Relaxed structures from a DFT study of these cases:
- the sublimation Ga2I6(s) → Ga2I6(g); molecular crystal, 2 formula units per primitive cell
- the sublimation 1/2 Ga2I6(s) → GaI3(g); molecular crystal, 2 formula units per primitive cell
- gaseous Ga2I6 in the saturated vapor over solid Ga2I6; molecular crystal, 2 formula units per primitive cell
- gaseous GaI3 in the saturated vapor over solid Ga2I6; molecular crystal, 2 formula units per primitive cell
- gaseous GaI3, the monomer of Ga2I6; 2 formula units per primitive cell

They can include metastable forms, forms that only their symmetry keeps from distorting, and reference structures, such as a clean host or a free molecule. Many lattices were held, and may come from another functional.

The crystal (Ga2I6), relaxed in rev-vdW-DF2 with the lattice free:
{"group": "P2_1/c", "cell": {"a": 9.578, "b": 5.982, "c": 11.766, "beta": 107.55}, "sites": [["Ga", "4e", 0.199, 0.0013, 0.049], ["I", "4e", 0.0007, 0.7347, 0.3786], ["I", "4e", 0.3332, 0.2409, 0.4483], ["I", "4e", 0.3338, 0.743, 0.2153]]}

A free molecule (2 Ga and 6 I atoms), relaxed in rev-vdW-DF2:
8
pbc="F F F"
I 1.942 -2.125 1.817
I 1.317 -2.841 -2.447
I -0.605 1.921 2.745
I -2.359 3 -1.107
I 1.455 1.119 -0.886
I -1.73 -1.077 -0.05
Ga 0.929 -1.491 -0.379
Ga -0.95 1.495 0.306
